Relaxed surfaces of PtSe2 (R-3m)

Miller indices refer to the conventional cell with roughly a = 3.7 Å, c = 17.2 Å. A slab's termination, or an adsorbate's site, needn't be the most stable one. Unless it was free, the lattice is the bulk crystal's, which may come from another functional.

A (0001) slab (3 Pt and 6 Se atoms), relaxed in r2SCAN+D4:
9
Lattice="3.6963 0 0 -1.8481 3.2011 0 0 0 28.4348" pbc="T T F"
Se 0 0 7.103
Pt 0 2.134 8.426
Se 1.848 1.067 9.742
Se 0 2.134 12.898
Pt 1.848 1.067 14.217
Se 0 0 15.537
Se 1.848 1.067 18.692
Pt 0 0 20.009
Se 0 2.134 21.332
